Relaxed structures: Fm-3m LaS(100) on Fm-3m Ir(100)

2 cells of LaS(100) on 5 of Ir(100), with [010] along [01-3]; the film is strained by +3.3% and +3.3% in the plane and −1.2% along its normal. The learned potential PET-MAD placed the film on the substrate, for up to three pairs of terminations. DFT then relaxed up to 6 Å on each side of the interface, with the rest of the substrate held and the rest of the film rigid, and the same atoms of each slab alone.

The interface (35 Ir, 8 La and 8 S atoms), relaxed in r2SCAN+rVV10:
51
Lattice="2.71 5.4201 0 -5.4201 2.71 0 0 0 35.84" pbc="T T F"
Ir -2.705 2.704 6.59
Ir 0.005 2.704 6.59
Ir -2.705 5.414 6.59
Ir 0.005 5.414 6.59
Ir -2.705 8.124 6.59
Ir -1.352 1.351 8.415
Ir -4.062 4.062 8.415
Ir -1.352 4.062 8.415
Ir 1.358 4.062 8.415
Ir -1.352 6.772 8.415
Ir -2.709 2.709 10.343
Ir 0.001 2.709 10.343
Ir -2.709 5.419 10.343
Ir 0.001 5.419 10.343
Ir -2.709 8.129 10.343
Ir -1.355 1.355 12.274
Ir -4.065 4.065 12.274
Ir -1.355 4.065 12.274
Ir 1.355 4.065 12.274
Ir -1.355 6.775 12.274
Ir -2.71 2.71 14.194
Ir 0.008 2.708 14.193
Ir -2.715 5.417 14.196
Ir 0.005 5.423 14.196
Ir 2.702 5.422 14.193
Ir -1.361 4.032 16.075
Ir 1.355 4.064 16.12
Ir -1.35 6.807 16.075
Ir -1.306 1.347 16.159
Ir -4.114 4.073 16.16
Ir -2.71 2.71 17.91
Ir -2.681 5.403 17.867
Ir -0.029 5.436 17.866
Ir -0.027 2.762 18.164
Ir -2.683 8.078 18.164
La -3.365 4.591 20.376
La 0.644 6.242 20.376
S -0.507 3.349 20.523
S -2.213 7.485 20.523
La -0.644 3.376 23.418
S -3.361 4.725 23.375
S 0.641 6.108 23.375
La -2.077 7.459 23.418
S -0.685 3.385 26.3
La -3.392 4.739 26.311
La 0.674 6.094 26.311
S -2.04 7.45 26.3
La -0.685 3.381 29.064
La -2.04 7.446 29.064
S -3.393 4.738 29.301
S 0.673 6.093 29.301

The strained slab of Fm-3m LaS(100) alone (8 La and 8 S atoms), relaxed in r2SCAN+rVV10:
16
Lattice="2.71 5.4201 0 -5.4201 2.71 0 0 0 22.4" pbc="T T F"
S -0.683 3.382 6.759
S -2.038 7.447 6.759
La -3.395 4.736 6.995
La 0.67 6.091 6.995
La -0.683 3.382 9.754
S -3.396 4.739 9.759
S 0.669 6.094 9.759
La -2.038 7.447 9.754
S -0.686 3.383 12.64
S -2.041 7.448 12.64
La -3.392 4.737 12.652
La 0.673 6.091 12.652
La -0.685 3.379 15.404
La -2.04 7.444 15.404
S -3.393 4.736 15.641
S 0.672 6.09 15.641
